Relaxed structures from a DFT study of Si on C's site near the interface of SiO2 on the polar faces of 4H-SiC

They can include metastable forms and reference structures, such as a clean host or a free molecule. Learned potentials proposed many of the starting structures, and made any amorphous part.

A periodic cell (C90H8O63Si121, charge -2), relaxed in r2SCAN:
282
Lattice="11.0972 0 0 -0.4268 11.089 0 -0.8096 0.6209 25.9901" pbc="T T T"
Si 0.585 3.784 0.427
C 4.099 4.652 0.374
C 3.187 7.752 0.528
C 4.938 1.677 0.63
C 1.892 2.435 0.592
C 9.925 3.089 0.657
C 6.152 6.905 0.69
C 8.277 9.073 0.719
C 2.307 10.638 0.723
C 10.836 0.179 0.751
C 7.923 1.066 0.776
C 7.023 3.938 0.811
C 1.029 5.479 0.762
Si 2.744 5.924 0.834
C 9.217 6.075 0.787
C 0.175 8.356 0.819
C 5.305 9.862 0.787
Si 3.597 2.957 1.186
Si 1.439 0.77 1.35
Si 5.721 5.175 1.292
Si 7.876 7.34 1.328
Si 4.87 8.128 1.326
Si 1.887 8.885 1.317
Si 7.027 10.363 1.296
Si 4.027 11.09 1.349
Si 6.583 2.224 1.381
Si 8.752 4.352 1.395
Si -0.167 6.6 1.415
Si 9.988 9.561 1.387
Si 9.633 1.451 1.467
Si 2.786 5.882 3.033
C 3.632 2.876 3.143
C 1.454 0.744 3.243
C 5.794 5.139 3.212
C 7.862 7.363 3.228
C 4.921 8.159 3.227
C 1.886 8.926 3.229
C 7.04 10.364 3.209
C 4.038 11.057 3.239
C 9.579 1.43 3.316
C 6.584 2.196 3.265
C 0.561 3.605 3.346
C 8.762 4.386 3.272
C -0.305 6.649 3.304
C 9.99 9.584 3.271
Si 3.186 1.195 3.836
Si 5.296 3.43 3.847
Si 7.484 5.617 3.848
Si 6.608 8.637 3.832
Si 6.167 0.471 3.862
Si 0.179 1.968 3.903
Si 8.304 2.679 3.89
Si 2.241 3.955 3.87
Si 10.488 4.865 3.875
Si 4.652 6.44 3.945
Si 1.344 7.254 3.914
Si 9.55 7.857 3.887
Si 3.606 9.342 3.867
Si 0.609 10.121 3.864
Si 8.724 10.813 3.892
C 6.168 0.455 5.768
C 3.185 1.205 5.765
C 0.189 1.91 5.819
C 8.302 2.671 5.787
C 5.312 3.424 5.766
C 2.354 4.131 5.798
C 10.442 4.903 5.798
C 7.458 5.633 5.761
C 4.515 6.4 5.828
C 1.473 7.138 5.805
C 9.575 7.859 5.789
C 6.599 8.611 5.751
C 3.611 9.335 5.78
C 0.622 10.075 5.78
C 8.722 10.801 5.788
Si 1.475 0.709 6.407
Si 9.584 1.432 6.397
Si 6.59 2.179 6.38
Si 3.616 2.922 6.409
Si 0.632 3.656 6.374
Si 8.745 4.403 6.38
Si 5.758 5.145 6.397
Si 2.773 5.878 6.36
Si -0.231 6.62 6.392
Si 7.868 7.367 6.371
Si 4.905 8.119 6.409
Si 1.904 8.848 6.408
Si 10.01 9.577 6.397
Si 7.02 10.32 6.399
Si 4.036 11.062 6.393
C 1.487 0.704 8.314
C 9.578 1.425 8.284
C 6.587 2.159 8.28
C 3.624 2.911 8.319
C 0.643 3.659 8.281
C 8.734 4.388 8.277
C 5.742 5.137 8.285
C 2.765 5.878 8.291
C -0.215 6.62 8.28
C 7.865 7.365 8.261
C 4.895 8.109 8.307
C 1.912 8.841 8.308
C 10.016 9.574 8.299
C 7.02 10.315 8.306
C 4.04 11.056 8.307
Si 9.165 6.144 8.846
Si -0.231 0.214 8.919
Si 7.88 0.951 8.929
Si 1.912 2.436 8.935
Si 10.044 3.14 8.867
Si 7.003 3.885 8.863
Si 4.037 4.641 8.927
Si 1.057 5.378 8.914
Si 6.17 6.864 8.908
Si 3.192 7.6 8.926
Si 0.201 8.337 8.915
Si 8.303 9.079 8.912
Si 5.315 9.823 8.941
Si 2.337 10.561 8.932
Si 4.891 1.683 8.954
C 10.056 3.121 10.739
C 6.992 3.871 10.721
C 9.165 6.145 10.703
C 4.044 4.637 10.847
C 1.058 5.37 10.84
C 6.172 6.857 10.813
C 3.198 7.597 10.843
C 0.198 8.326 10.815
C 8.303 9.072 10.818
C 2.334 10.554 10.829
C -0.661 11.303 10.824
C 7.885 0.949 10.852
C 4.89 1.676 10.893
C 1.913 2.436 10.854
C 5.317 9.815 10.853
Si 8.738 4.379 11.127
Si 1.479 0.704 11.43
Si 5.777 5.117 11.409
Si -0.251 6.588 11.41
Si 7.888 7.325 11.407
Si 1.902 8.828 11.434
Si 10.019 9.571 11.415
Si 9.594 1.452 11.472
Si 6.613 2.188 11.473
Si 3.608 2.926 11.512
Si 0.609 3.648 11.47
Si 2.77 5.872 11.467
Si 4.907 8.088 11.478
Si 7.029 10.305 11.458
Si 4.027 11.026 11.496
C 8.746 4.359 12.855
C 1.483 0.698 13.294
C 5.822 5.1 13.297
C -0.278 6.555 13.319
C 7.908 7.292 13.309
C 1.885 8.818 13.315
C 10.022 9.58 13.292
C 6.627 2.194 13.416
C 0.572 3.646 13.434
C 2.791 5.882 13.38
C 4.926 8.076 13.43
C 7.031 10.297 13.352
C 4.023 11.001 13.421
C 9.591 1.473 13.467
C 3.591 2.938 13.483
Si 7.644 5.46 13.825
Si 8.363 2.9 13.913
Si 10.204 4.815 13.877
Si 4.561 6.319 13.943
Si 1.427 7.094 13.913
Si 9.604 7.835 13.867
Si 0.624 10.064 13.906
Si 6.175 0.439 13.974
Si 3.169 1.166 13.988
Si 0.234 1.894 14.02
Si 5.354 3.43 13.985
Si 2.259 4.212 14.046
Si 6.669 8.544 13.984
Si 3.563 9.238 14.047
Si 8.736 10.796 13.96
C 8.727 4.431 15.18
H 1.262 7.168 15.36
O 9.551 7.958 15.501
O 6.056 0.399 15.59
O 2.966 1.038 15.626
O 5.51 3.635 15.623
O 4.801 6.181 15.578
O 6.996 8.57 15.622
O 0.676 10.222 15.558
O 8.738 10.527 15.597
O 0.444 1.673 15.688
O 2.022 4.484 15.665
O 3.333 8.963 15.67
Si 8.494 9.012 16.155
Si 1.54 0.55 16.251
H 8.707 4.471 16.266
Si 5.198 4.931 16.542
Si 6.248 0.697 17.145
H 10.419 1.728 17.091
Si 2.411 5.14 17.095
O 2.438 6.755 17.098
Si 3.094 8.242 17.115
O 7.464 1.745 17.293
O 3.893 4.599 17.438
O 6.294 5.28 17.673
O 8.765 8.929 17.723
O 4.913 1.382 17.763
O 4.566 8.139 17.765
O 10.023 1.471 17.937
O 6.133 10.354 17.851
O 1.22 11.479 17.853
O 2.12 9.095 18.086
O 1.492 4.561 18.286
Si 8.616 2.092 18.374
O 8.725 3.714 18.504
Si 5.6 9.025 18.619
O 8.955 6.421 18.67
Si 8.403 7.928 18.936
O 6.789 8.018 19.049
Si 1.48 10.298 18.965
Si 4.579 2.171 19.142
O 3.019 2.569 19.198
Si 5.91 4.999 19.266
O 5.522 3.438 19.385
Si 8.727 5.017 19.47
Si 1.904 3.661 19.587
O 8.161 1.363 19.746
O 0.075 9.948 19.671
H 4.863 5.882 19.767
O 4.837 9.534 19.928
O 0.553 2.915 20.073
O 7.261 5.179 20.14
O 2.504 10.645 20.192
O 4.956 1.139 20.317
O 9.07 8.49 20.276
O 9.846 4.792 20.6
Si 4.065 10.726 20.676
O 2.474 4.613 20.789
Si -0.994 9.597 20.842
Si -0.463 3.502 21.209
Si 8.679 1.085 21.255
O 9.24 10.887 21.295
O 9.575 2.381 21.64
O 1.04 6.597 21.736
Si 1.693 5.16 22.12
O -0.239 8.915 22.093
O 7.352 0.882 22.169
O 4.572 10.569 22.197
O 0.508 4.065 22.37
Si 0.196 7.516 22.782
Si 5.638 11.469 23.053
O 9.971 6.666 23.203
O 2.599 5.396 23.427
O 5.176 1.492 23.751
O 8.31 4.412 23.948
O 1.222 7.844 23.995
O 4.315 3.702 24.165
O 5.089 6.077 24.227
O 3.977 8.311 24.23
O 2.265 10.181 24.194
O 2.662 1.652 24.329
O 9.482 2.002 24.252
Si 9.43 5.612 24.326
O 6.731 8.25 24.311
O 8.751 10.361 24.348
O 6.198 10.645 24.299
O -0.031 11.453 24.294
Si 3.771 5.15 24.539
Si 4.136 2.224 24.733
O -0.432 4.639 24.74
Si 2.453 8.656 24.697
Si 5.322 7.572 24.813
Si 10.008 0.607 24.884
Si 7.354 9.681 24.867
Si 1.477 11.413 24.866
Si 8.522 3.127 24.961
O 7.207 2.149 25.343
O 8.619 6.624 25.331
H 1.253 2.828 25.52
H 6.251 4.535 25.707
H -0.667 8.905 25.715
H 4.479 10.492 25.683

A periodic cell (C90H8O63Si121, charge -1, net moment 1 μB), relaxed in r2SCAN:
282
Lattice="11.0972 0 0 -0.4268 11.089 0 -0.8096 0.6209 25.9901" pbc="T T T"
C 4.12 4.643 0.371
C 3.204 7.751 0.526
C 4.945 1.672 0.625
C 1.906 2.421 0.61
Si 0.59 3.742 0.582
C 10.845 0.17 0.749
C 9.933 3.074 0.676
C 6.164 6.9 0.679
C 8.285 9.067 0.711
C 2.316 10.626 0.718
C 7.932 1.058 0.763
C 7.037 3.929 0.793
Si 2.816 5.934 0.809
C 9.235 6.075 0.795
C 0.183 8.346 0.815
C 5.314 9.862 0.775
C 1.085 5.462 0.946
Si 3.614 2.941 1.19
Si 5.745 5.168 1.282
Si 7.879 7.342 1.329
Si 4.891 8.134 1.317
Si 1.895 8.883 1.318
Si 7.034 10.357 1.288
Si 4.035 11.085 1.346
Si 1.449 0.749 1.352
Si 6.591 2.215 1.371
Si 8.755 4.346 1.393
Si 9.988 9.558 1.384
Si 9.631 1.429 1.473
Si -0.195 6.638 1.47
Si 2.742 5.871 3.025
C 3.633 2.871 3.137
C 1.455 0.74 3.239
C 5.79 5.134 3.196
C 7.857 7.361 3.224
C 4.917 8.155 3.214
C 1.885 8.924 3.225
C 7.039 10.359 3.2
C 4.039 11.053 3.232
C 9.576 1.423 3.314
C 6.585 2.191 3.253
C 0.554 3.604 3.278
C 8.757 4.385 3.265
C -0.313 6.651 3.326
C 9.989 9.579 3.267
Si 3.188 1.187 3.837
Si 5.298 3.423 3.844
Si 7.479 5.615 3.848
Si 6.604 8.635 3.832
Si 6.167 0.467 3.86
Si 0.175 1.962 3.893
Si 8.3 2.673 3.888
Si 2.236 3.935 3.865
Si 10.478 4.858 3.88
Si 4.646 6.436 3.913
Si 1.336 7.266 3.929
Si 9.535 7.863 3.9
Si 3.605 9.341 3.866
Si 0.605 10.12 3.867
Si 8.72 10.807 3.894
C 6.591 8.606 5.744
C 6.165 0.452 5.761
C 3.183 1.201 5.758
C 0.187 1.917 5.803
C 8.297 2.668 5.779
C 5.307 3.419 5.756
C 2.341 4.126 5.782
C 10.441 4.895 5.79
C 7.451 5.63 5.753
C 4.497 6.392 5.795
C 1.468 7.137 5.804
C 9.568 7.856 5.79
C 3.606 9.333 5.772
C 0.617 10.074 5.776
C 8.718 10.797 5.784
Si 1.472 0.709 6.404
Si 9.579 1.431 6.393
Si 6.585 2.175 6.379
Si 3.612 2.917 6.405
Si 0.627 3.652 6.386
Si 8.737 4.398 6.379
Si 5.748 5.14 6.388
Si 2.763 5.873 6.36
Si -0.238 6.616 6.395
Si 7.86 7.364 6.374
Si 4.895 8.114 6.401
Si 1.9 8.849 6.412
Si 10.005 9.576 6.403
Si 7.015 10.317 6.399
Si 4.033 11.059 6.393
C 1.48 0.704 8.306
C 9.574 1.424 8.275
C 6.582 2.157 8.273
C 3.617 2.91 8.309
C 0.638 3.657 8.278
C 8.729 4.387 8.268
C 5.734 5.137 8.272
C 2.759 5.874 8.283
C -0.221 6.616 8.274
C 7.859 7.363 8.257
C 4.889 8.103 8.294
C 1.906 8.838 8.304
C 10.011 9.572 8.295
C 7.014 10.312 8.3
C 4.035 11.053 8.3
Si 9.158 6.142 8.846
Si 7.875 0.949 8.927
Si 1.908 2.433 8.936
Si 10.038 3.137 8.867
Si 6.996 3.884 8.857
Si 4.032 4.638 8.925
Si 1.052 5.376 8.916
Si 6.164 6.861 8.906
Si 3.186 7.597 8.925
Si 0.195 8.335 8.915
Si 8.297 9.078 8.913
Si 5.31 9.819 8.938
Si 2.332 10.56 8.931
Si -0.664 11.301 8.919
Si 4.886 1.681 8.952
C 10.05 3.12 10.734
C 6.986 3.871 10.712
C 9.159 6.143 10.698
C 7.879 0.947 10.845
C 1.908 2.435 10.849
C 4.038 4.635 10.84
C 1.052 5.369 10.835
C 6.166 6.855 10.807
C 3.193 7.594 10.837
C 0.193 8.324 10.81
C 8.297 9.07 10.814
C 5.311 9.812 10.846
C 2.328 10.553 10.823
C -0.667 11.302 10.819
C 4.884 1.675 10.886
Si 8.732 4.378 11.126
Si 1.473 0.702 11.428
Si 5.771 5.116 11.407
Si -0.257 6.586 11.411
Si 7.882 7.324 11.406
Si 1.897 8.826 11.433
Si 10.014 9.57 11.414
Si 9.588 1.45 11.472
Si 6.608 2.187 11.47
Si 3.603 2.925 11.511
Si 0.604 3.647 11.47
Si 2.765 5.87 11.467
Si 4.901 8.086 11.478
Si 7.023 10.303 11.457
Si 4.022 11.024 11.494
C 8.74 4.358 12.852
C 1.478 0.698 13.29
C 5.817 5.099 13.292
C -0.283 6.554 13.316
C 7.902 7.291 13.306
C 1.879 8.817 13.311
C 10.017 9.58 13.288
C 7.025 10.297 13.348
C 6.622 2.193 13.409
C 0.566 3.646 13.43
C 2.786 5.88 13.377
C 4.921 8.074 13.426
C 4.019 11 13.416
C 9.586 1.472 13.461
C 3.586 2.938 13.479
Si 7.638 5.459 13.823
Si 8.357 2.899 13.91
Si 10.197 4.814 13.875
Si 4.556 6.317 13.941
Si 1.422 7.093 13.913
Si 9.599 7.834 13.865
Si 0.619 10.063 13.905
Si 6.17 0.44 13.973
Si 3.165 1.165 13.984
Si 0.229 1.893 14.018
Si 5.349 3.429 13.982
Si 2.253 4.212 14.048
Si 6.664 8.544 13.983
Si 3.558 9.236 14.046
Si 8.731 10.795 13.957
C 8.721 4.432 15.177
H 1.258 7.166 15.359
O 9.546 7.96 15.499
O 6.05 0.409 15.588
O 2.963 1.039 15.621
O 5.508 3.634 15.618
O 4.797 6.178 15.574
O 6.992 8.571 15.619
O 0.673 10.223 15.554
O 8.734 10.529 15.593
O 0.44 1.674 15.683
O 2.012 4.483 15.666
O 3.329 8.958 15.666
Si 1.538 0.551 16.248
Si 8.491 9.014 16.154
H 8.7 4.476 16.262
Si 5.193 4.928 16.54
Si 6.244 0.702 17.145
H 10.414 1.725 17.092
Si 2.407 5.137 17.099
O 2.437 6.752 17.101
Si 3.092 8.24 17.114
O 7.458 1.753 17.296
O 3.889 4.591 17.434
O 6.289 5.28 17.669
O 8.765 8.936 17.722
O 4.908 1.38 17.771
O 4.565 8.143 17.764
O 6.135 10.357 17.845
O 1.22 11.484 17.849
O 10.019 1.473 17.94
O 2.118 9.096 18.083
O 1.494 4.562 18.301
Si 8.613 2.099 18.373
O 8.727 3.721 18.507
Si 5.601 9.03 18.614
O 8.956 6.43 18.672
Si 8.404 7.936 18.936
Si 1.483 10.302 18.959
Si 4.576 2.174 19.147
O 6.79 8.024 19.05
O 3.015 2.569 19.215
Si 5.904 5.004 19.262
O 5.518 3.442 19.388
Si 8.722 5.027 19.468
Si 1.9 3.66 19.6
O 8.159 1.374 19.749
O 0.077 9.957 19.668
H 4.856 5.887 19.76
O 4.843 9.542 19.926
O 0.549 2.926 20.107
O 7.255 5.186 20.138
O 2.504 10.648 20.188
O 4.957 1.147 20.327
O 9.073 8.501 20.279
O 9.837 4.806 20.608
Si 4.065 10.73 20.669
O 2.466 4.604 20.815
Si -0.992 9.611 20.835
Si -0.478 3.521 21.225
Si 8.68 1.095 21.253
O 9.247 10.901 21.3
O 9.562 2.397 21.659
O 1.066 6.62 21.745
Si 1.685 5.168 22.132
O -0.23 8.935 22.094
O 7.359 0.883 22.18
O 4.567 10.57 22.196
O 0.471 4.105 22.407
Si 0.207 7.538 22.772
Si 5.639 11.462 23.044
O 9.991 6.676 23.199
O 2.594 5.402 23.445
O 5.187 1.483 23.766
O 8.413 4.423 23.977
O 1.205 7.848 24.026
O 4.319 3.696 24.162
O 5.109 6.066 24.223
O 3.982 8.289 24.223
O 2.29 10.179 24.194
O 2.66 1.652 24.331
O 9.552 2.029 24.268
O 6.748 8.238 24.306
O 8.751 10.373 24.342
O 6.193 10.629 24.293
O -0.019 11.423 24.293
Si 9.48 5.651 24.351
Si 3.785 5.147 24.524
Si 4.138 2.217 24.725
Si 2.465 8.654 24.685
Si 5.338 7.564 24.799
Si 10.025 0.603 24.879
O -0.34 4.831 24.916
Si 7.359 9.679 24.854
Si 1.488 11.405 24.859
Si 8.561 3.12 24.973
O 7.251 2.137 25.331
O 8.69 6.687 25.347
H 1.229 2.853 25.525
H 6.263 4.525 25.689
H -0.666 8.887 25.712
H 4.488 10.494 25.672

A periodic cell (C90H8O63Si121, charge +1, net moment 1 μB), relaxed in r2SCAN:
282
Lattice="11.0972 0 0 -0.4268 11.089 0 -0.8096 0.6209 25.9901" pbc="T T T"
C 4.174 4.651 0.322
Si 2.913 5.977 0.541
C 3.277 7.777 0.477
C 4.967 1.688 0.616
C 6.227 6.902 0.643
C 7.97 1.061 0.743
C 1.919 2.436 0.663
C 9.988 3.066 0.746
C 8.321 9.06 0.695
C 2.348 10.628 0.707
C 10.876 0.156 0.751
C 7.079 3.929 0.761
C 9.324 6.065 0.816
C 0.223 8.33 0.8
C 5.349 9.882 0.753
Si 0.644 3.774 0.928
Si 3.637 2.94 1.159
Si 5.797 5.173 1.231
Si 1.471 0.737 1.345
Si 6.621 2.215 1.345
C 1.387 5.533 1.314
Si 7.934 7.343 1.331
Si 4.956 8.152 1.271
Si 1.929 8.885 1.277
Si 7.069 10.359 1.265
Si 4.062 11.095 1.329
Si 8.785 4.335 1.393
Si 10.013 9.546 1.372
Si 9.651 1.41 1.484
Si -0.119 6.655 1.526
Si 2.529 5.814 2.875
C 3.62 2.917 3.119
C 5.756 5.132 3.146
C 1.458 0.718 3.235
C 6.581 2.188 3.23
C 0.531 3.583 3.212
C 7.849 7.355 3.219
C 4.895 8.141 3.166
C 1.898 8.873 3.2
C 7.031 10.345 3.184
C 4.037 11.065 3.215
C 9.565 1.402 3.32
C 8.731 4.38 3.263
C 9.987 9.56 3.259
C -0.327 6.645 3.359
Si 3.175 1.182 3.843
Si 5.298 3.42 3.833
Si 7.453 5.619 3.845
Si 4.579 6.418 3.79
Si 6.591 8.622 3.825
Si 6.167 0.463 3.854
Si 0.152 1.924 3.902
Si 8.285 2.661 3.89
Si 2.188 3.874 3.922
Si 10.432 4.847 3.901
Si 9.508 7.864 3.921
Si 3.602 9.344 3.855
Si 0.589 10.097 3.873
Si 8.707 10.786 3.899
Si 1.276 7.284 4.004
C 6.153 0.443 5.746
C 3.167 1.195 5.747
C 5.288 3.407 5.734
C 7.42 5.623 5.738
C 4.426 6.368 5.69
C 6.564 8.591 5.726
C 3.586 9.33 5.75
C 0.17 1.911 5.792
C 8.278 2.657 5.771
C 2.304 4.109 5.775
C 10.421 4.876 5.787
C 1.442 7.131 5.822
C 9.544 7.846 5.794
C 0.602 10.061 5.769
C 8.701 10.78 5.78
Si 1.458 0.7 6.41
Si 9.554 1.417 6.398
Si 6.569 2.162 6.38
Si 3.604 2.902 6.412
Si 0.592 3.636 6.416
Si 8.704 4.384 6.384
Si 5.711 5.131 6.358
Si 2.735 5.862 6.371
Si -0.272 6.603 6.416
Si 7.831 7.354 6.379
Si 4.863 8.097 6.369
Si 1.891 8.854 6.43
Si 9.985 9.565 6.417
Si 6.995 10.303 6.401
Si 4.024 11.052 6.393
C 5.701 5.135 8.239
C 7.835 7.354 8.248
C 1.46 0.694 8.297
C 9.554 1.413 8.267
C 6.56 2.149 8.261
C 3.596 2.902 8.298
C 0.615 3.646 8.281
C 8.705 4.38 8.257
C 2.736 5.862 8.269
C -0.244 6.605 8.275
C 4.862 8.083 8.26
C 1.887 8.83 8.3
C 9.992 9.562 8.293
C 6.993 10.301 8.289
C 4.015 11.043 8.287
Si 6.97 3.879 8.848
Si 7.853 0.939 8.929
Si 1.888 2.421 8.944
Si 10.011 3.126 8.874
Si 4.012 4.629 8.927
Si 1.028 5.366 8.927
Si 9.132 6.133 8.851
Si 6.14 6.852 8.901
Si 3.168 7.587 8.926
Si 0.174 8.327 8.924
Si 8.275 9.068 8.918
Si 5.289 9.804 8.93
Si 2.314 10.553 8.936
Si -0.685 11.292 8.926
Si 4.867 1.67 8.955
C 10.028 3.112 10.729
C 6.963 3.867 10.697
C 9.139 6.136 10.694
C 7.859 0.939 10.836
C 1.888 2.427 10.843
C 4.018 4.627 10.83
C 1.033 5.361 10.831
C 6.144 6.847 10.793
C 3.174 7.585 10.828
C 0.174 8.315 10.807
C 8.277 9.062 10.808
C 5.29 9.8 10.832
C 2.309 10.545 10.817
C -0.686 11.294 10.814
C 4.863 1.666 10.877
Si 8.709 4.371 11.126
Si 1.454 0.693 11.432
Si 5.751 5.109 11.406
Si -0.277 6.578 11.418
Si 7.86 7.316 11.409
Si 1.878 8.817 11.436
Si 9.994 9.562 11.418
Si 9.567 1.443 11.477
Si 6.588 2.18 11.468
Si 3.583 2.917 11.515
Si 0.583 3.638 11.476
Si 2.746 5.861 11.471
Si 4.882 8.076 11.48
Si 7.002 10.295 11.457
Si 4.004 11.015 11.496
C 8.719 4.351 12.848
C 1.461 0.69 13.285
C 5.798 5.092 13.284
C -0.302 6.546 13.315
C 7.883 7.284 13.301
C 1.862 8.809 13.307
C 9.999 9.572 13.284
C 7.006 10.29 13.342
C 6.603 2.188 13.397
C 0.547 3.638 13.426
C 2.767 5.873 13.373
C 4.904 8.067 13.419
C 4.004 10.992 13.412
C 9.567 1.465 13.455
C 3.567 2.931 13.472
Si 7.618 5.452 13.822
Si 8.337 2.892 13.908
Si 10.177 4.806 13.875
Si 4.539 6.31 13.942
Si 1.404 7.085 13.916
Si 9.579 7.827 13.867
Si 0.602 10.056 13.907
Si 6.154 0.436 13.975
Si 3.149 1.158 13.983
Si 0.212 1.885 14.018
Si 5.331 3.423 13.98
Si 6.647 8.538 13.986
Si 3.542 9.227 14.048
Si 8.712 10.788 13.957
Si 2.233 4.205 14.052
C 8.7 4.422 15.173
H 1.243 7.159 15.362
O 9.527 7.955 15.497
O 6.047 0.423 15.587
O 2.949 1.033 15.615
O 5.496 3.629 15.61
O 4.784 6.17 15.569
O 6.978 8.569 15.617
O 0.659 10.218 15.552
O 8.718 10.526 15.588
O 0.427 1.667 15.677
O 1.991 4.481 15.666
O 3.317 8.946 15.662
Si 1.525 0.546 16.248
Si 8.476 9.013 16.158
H 8.681 4.462 16.259
Si 5.18 4.92 16.54
Si 6.241 0.711 17.15
H 10.411 1.739 17.092
Si 2.393 5.131 17.103
O 2.428 6.746 17.102
Si 3.088 8.233 17.118
O 7.457 1.76 17.309
O 3.874 4.577 17.428
O 6.279 5.274 17.665
O 8.761 8.943 17.724
O 4.903 1.391 17.772
O 4.564 8.141 17.759
O 6.126 10.362 17.842
O 1.217 11.485 17.848
O 10.024 1.491 17.945
O 2.12 9.097 18.085
O 1.485 4.553 18.31
Si 8.617 2.115 18.378
O 8.734 3.736 18.518
Si 5.599 9.03 18.61
O 8.96 6.445 18.691
Si 8.403 7.95 18.946
Si 1.487 10.305 18.957
Si 4.569 2.181 19.149
O 6.79 8.031 19.055
O 3.001 2.556 19.23
Si 5.895 5.014 19.261
O 5.496 3.456 19.402
Si 8.716 5.041 19.479
Si 1.891 3.652 19.607
O 0.083 9.964 19.671
O 8.175 1.395 19.764
H 4.849 5.906 19.751
O 4.843 9.539 19.927
O 7.245 5.194 20.14
O 0.541 2.944 20.156
O 2.507 10.653 20.192
O 4.964 1.153 20.329
O 9.068 8.525 20.291
O 9.823 4.83 20.636
Si 4.07 10.735 20.658
O 2.468 4.595 20.825
Si -0.988 9.631 20.832
Si 8.696 1.116 21.261
Si -0.492 3.552 21.259
O 9.269 10.926 21.322
O 9.556 2.422 21.704
O 1.12 6.653 21.742
Si 1.694 5.18 22.121
O -0.215 8.956 22.101
O 7.378 0.894 22.199
O 4.576 10.578 22.194
O 0.452 4.163 22.453
Si 0.269 7.577 22.76
Si 5.657 11.454 23.034
O 10.112 6.693 23.287
O 2.621 5.406 23.44
O 5.206 1.447 23.816
O 8.609 4.448 24.037
O 1.295 7.9 24.01
O 4.391 3.697 24.142
O 5.169 6.075 24.181
O 4.067 8.316 24.188
O 2.397 10.25 24.185
O 2.651 1.717 24.347
O 9.689 2.062 24.302
O 6.822 8.24 24.264
O 8.784 10.393 24.333
O 6.215 10.618 24.291
O 0.024 11.37 24.294
Si 3.853 5.151 24.453
Si 9.597 5.71 24.459
Si 2.562 8.717 24.62
Si 4.156 2.228 24.712
Si 5.418 7.572 24.749
Si 7.399 9.684 24.826
Si 1.527 11.434 24.842
Si 10.076 0.598 24.872
Si 8.689 3.134 25.011
O 7.362 2.143 25.323
O -0.261 5.084 25.283
O 8.69 6.735 25.372
H 1.124 2.961 25.559
H 4.529 10.529 25.65
H 6.318 4.517 25.658
H -0.661 8.848 25.7
